Relaxed structures: Cd(0001) on W-ended WC(0001) (tungsten carbide structure)

The metal film is strained to fit the substrate, and the learned potential PET-MAD placed it. DFT then relaxed the substrate's upper half and the film's two nearest planes, with the rest of the film rigid.

The strained film alone (28 Cd atoms), relaxed in r2SCAN+rVV10:
28
Lattice="-7.2667 2.5173 0 -5.8134 -5.0345 0 0 0 29.2508" pbc="T T F"
Cd -7.014 -3.574 15.354
Cd -11.981 -2.84 15.379
Cd -4.315 -2.473 15.445
Cd -9.277 -1.746 15.355
Cd -1.614 -1.378 15.382
Cd -6.612 -0.684 15.382
Cd -3.915 0.414 15.357
Cd -5.354 -3.789 18.2
Cd -10.335 -3.072 18.205
Cd -7.643 -1.992 18.2
Cd -4.941 -0.912 18.203
Cd -9.924 -0.191 18.197
Cd -2.24 0.173 18.199
Cd -7.224 0.886 18.204
Cd -7.009 -3.55 20.937
Cd -11.992 -2.831 20.937
Cd -4.31 -2.471 20.937
Cd -9.293 -1.752 20.937
Cd -1.611 -1.392 20.937
Cd -6.594 -0.673 20.937
Cd -3.895 0.406 20.937
Cd -5.348 -3.79 23.722
Cd -10.331 -3.07 23.722
Cd -7.632 -1.992 23.722
Cd -4.933 -0.913 23.722
Cd -9.916 -0.194 23.722
Cd -2.234 0.166 23.722
Cd -7.217 0.885 23.722

The substrate's slab alone (21 C and 21 W atoms), relaxed in r2SCAN+rVV10:
42
Lattice="-7.2667 2.5173 0 -5.8134 -5.0345 0 0 0 29.2508" pbc="T T F"
C -7.273 -4.195 5.5
C -11.633 -1.677 5.5
C -8.727 -1.677 5.5
C -5.82 -1.677 5.5
C -2.913 -1.677 5.5
C -7.273 0.84 5.5
C -4.367 0.84 5.5
W -10.177 -2.516 6.59
W -7.27 -2.516 6.59
W -4.363 -2.516 6.59
W -8.723 0.001 6.59
W -5.817 0.001 6.59
W -2.91 0.001 6.59
W -0.003 0.001 6.59
C -7.267 -4.196 8.089
C -11.627 -1.678 8.089
C -8.72 -1.678 8.089
C -5.813 -1.678 8.089
C -2.907 -1.678 8.089
C -7.267 0.839 8.089
C -4.36 0.839 8.089
W -10.175 -2.518 9.461
W -7.268 -2.518 9.461
W -4.362 -2.518 9.461
W -8.722 -0.001 9.461
W -5.815 -0.001 9.461
W -2.908 -0.001 9.461
W -0.002 -0.001 9.461
C -7.268 -4.196 10.905
C -11.628 -1.679 10.905
C -8.721 -1.679 10.905
C -5.815 -1.679 10.905
C -2.908 -1.679 10.905
C -7.268 0.839 10.905
C -4.361 0.839 10.905
W -10.175 -2.519 12.26
W -7.269 -2.519 12.26
W -4.362 -2.519 12.26
W -8.722 -0.002 12.26
W -5.815 -0.001 12.26
W -2.909 -0.001 12.26
W -0.002 -0.001 12.26

The strained film alone (28 Cd atoms), relaxed in r2SCAN+rVV10:
28
Lattice="-7.2667 2.5173 0 -5.8134 -5.0345 0 0 0 29.2508" pbc="T T F"
Cd -6.827 -3.453 14.576
Cd -11.81 -2.733 14.576
Cd -4.128 -2.374 14.576
Cd -9.111 -1.655 14.576
Cd -6.412 -0.576 14.576
Cd -3.713 0.503 14.576
Cd -8.696 1.222 14.576
Cd -5.178 -3.689 17.409
Cd -10.161 -2.969 17.409
Cd -7.462 -1.891 17.409
Cd -4.763 -0.812 17.409
Cd -9.746 -0.092 17.409
Cd -2.064 0.267 17.409
Cd -7.047 0.986 17.409
Cd -6.83 -3.456 20.157
Cd -11.813 -2.737 20.157
Cd -4.131 -2.377 20.157
Cd -9.114 -1.658 20.157
Cd -6.415 -0.579 20.157
Cd -3.716 0.499 20.157
Cd -8.699 1.219 20.157
Cd -5.169 -3.696 22.942
Cd -10.152 -2.977 22.942
Cd -7.453 -1.898 22.942
Cd -4.754 -0.819 22.942
Cd -9.737 -0.1 22.942
Cd -2.055 0.26 22.942
Cd -7.038 0.979 22.942
